Relaxed structures: P-3m1 HfTe2(0001) on Im-3m W(110)

6 cells of HfTe2(0001) on 12 of W(110), with [11-20] along [1-1-1]; the film is strained by +3.9% and −0.1% in the plane and −1.5% along its normal. The learned potential PET-MAD placed the film on the substrate, for up to three pairs of terminations. DFT then relaxed up to 6 Å on each side of the interface, with the rest of the substrate held and the rest of the film rigid, and the same atoms of each slab alone.

The interface (12 Hf, 24 Te and 72 W atoms), relaxed in r2SCAN+rVV10:
108
Lattice="-8.2069 0 0 -1.8238 -10.3168 0 0 0 38.4" pbc="T T F"
W -9.118 -9.024 7.375
W -6.382 -9.024 7.375
W -3.647 -9.024 7.375
W -7.294 -6.445 7.375
W -4.559 -6.445 7.375
W -1.823 -6.445 7.375
W -8.206 -3.866 7.375
W -5.47 -3.866 7.375
W -2.735 -3.866 7.375
W -6.382 -1.287 7.375
W -3.647 -1.287 7.375
W -0.911 -1.287 7.375
W -10.029 -10.315 9.526
W -7.294 -10.315 9.526
W -4.558 -10.315 9.526
W -8.206 -7.736 9.526
W -5.47 -7.736 9.526
W -2.734 -7.736 9.526
W -9.118 -5.157 9.526
W -6.382 -5.157 9.526
W -3.646 -5.157 9.526
W -7.294 -2.578 9.526
W -4.558 -2.578 9.526
W -1.823 -2.578 9.526
W -9.119 -9.027 11.754
W -6.383 -9.027 11.754
W -3.647 -9.027 11.754
W -7.295 -6.448 11.754
W -4.559 -6.448 11.754
W -1.824 -6.448 11.754
W -8.207 -3.869 11.754
W -5.471 -3.869 11.754
W -2.736 -3.869 11.754
W -6.383 -1.29 11.754
W -3.647 -1.29 11.754
W -0.912 -1.29 11.754
W -8.205 -7.734 13.984
W -5.469 -7.739 13.985
W -2.734 -7.736 13.98
W -9.116 -5.153 13.983
W -6.382 -5.155 13.983
W -3.643 -5.156 13.985
W -7.297 -2.576 13.989
W -4.562 -2.578 13.987
W -1.821 -2.578 13.987
W -8.203 -0.001 13.987
W -5.472 -0.002 13.988
W -2.735 -0.004 13.983
W -9.113 -9.032 16.227
W -6.38 -9.025 16.231
W -3.641 -9.023 16.219
W -7.292 -6.445 16.207
W -4.567 -6.44 16.216
W -1.819 -6.447 16.223
W -8.2 -3.872 16.238
W -5.468 -3.863 16.21
W -2.741 -3.865 16.232
W -6.374 -1.291 16.244
W -3.644 -1.283 16.216
W -0.91 -1.289 16.244
W -2.739 -7.746 18.343
W -10.019 -10.314 18.432
W -7.28 -10.315 18.419
W -4.537 -10.275 18.381
W -8.218 -7.751 18.386
W -5.464 -7.72 18.39
W -6.39 -5.168 18.399
W -0.931 -5.197 18.403
W -3.65 -5.137 18.4
W -7.286 -2.596 18.419
W -4.531 -2.555 18.408
W -1.812 -2.544 18.413
Te -8.451 -8.978 20.912
Te -4.487 -8.918 20.922
Te -0.406 -2.039 20.944
Te -2.398 -5.368 20.984
Te -6.518 -5.402 21.115
Te -4.615 -2.06 21.105
Hf -2.348 -10.013 22.677
Hf -8.594 -6.622 22.721
Hf -4.423 -6.59 22.747
Hf -6.467 -10.075 22.823
Hf -2.429 -3.066 22.8
Hf -6.624 -3.154 22.881
Te -6.498 -7.69 24.406
Te -2.405 -7.726 24.42
Te -4.485 -4.283 24.444
Te -8.674 -4.323 24.476
Te -6.725 -0.762 24.467
Te -2.529 -0.765 24.454
Te -8.54 -8.794 27.691
Te -4.437 -8.794 27.691
Te -6.564 -5.356 27.691
Te -2.461 -5.356 27.691
Te -4.589 -1.917 27.691
Te -0.485 -1.917 27.691
Hf -6.477 -9.926 29.405
Hf -2.373 -9.926 29.405
Hf -8.604 -6.487 29.405
Hf -4.501 -6.487 29.405
Hf -6.629 -3.049 29.405
Hf -2.525 -3.049 29.405
Te -6.54 -7.609 31.123
Te -2.437 -7.609 31.123
Te -8.668 -4.17 31.123
Te -4.564 -4.17 31.123
Te -6.692 -0.731 31.123
Te -2.589 -0.731 31.123

The strained slab of P-3m1 HfTe2(0001) alone (12 Hf and 24 Te atoms), relaxed in r2SCAN+rVV10:
36
Lattice="-8.2069 0 0 -1.8238 -10.3168 0 0 0 24" pbc="T T F"
Te -8.486 -8.795 6.919
Te -4.384 -8.796 6.919
Te -6.511 -5.357 6.919
Te -2.408 -5.357 6.919
Te -4.536 -1.918 6.919
Te -0.431 -1.917 6.919
Hf -6.419 -9.929 8.639
Hf -2.317 -9.926 8.64
Hf -8.55 -6.489 8.639
Hf -4.449 -6.489 8.64
Hf -6.574 -3.05 8.642
Hf -2.468 -3.05 8.637
Te -6.488 -7.608 10.351
Te -2.384 -7.607 10.352
Te -8.616 -4.17 10.352
Te -4.51 -4.168 10.35
Te -6.639 -0.73 10.351
Te -2.535 -0.73 10.35
Te -8.523 -8.722 13.65
Te -4.42 -8.722 13.65
Te -6.547 -5.283 13.65
Te -2.444 -5.283 13.65
Te -4.572 -1.844 13.65
Te -0.468 -1.844 13.65
Hf -6.46 -9.854 15.363
Hf -2.356 -9.854 15.363
Hf -8.587 -6.415 15.363
Hf -4.484 -6.415 15.363
Hf -6.612 -2.976 15.363
Hf -2.508 -2.976 15.363
Te -6.523 -7.537 17.081
Te -2.42 -7.537 17.081
Te -8.651 -4.098 17.081
Te -4.548 -4.098 17.081
Te -6.675 -0.659 17.081
Te -2.572 -0.659 17.081
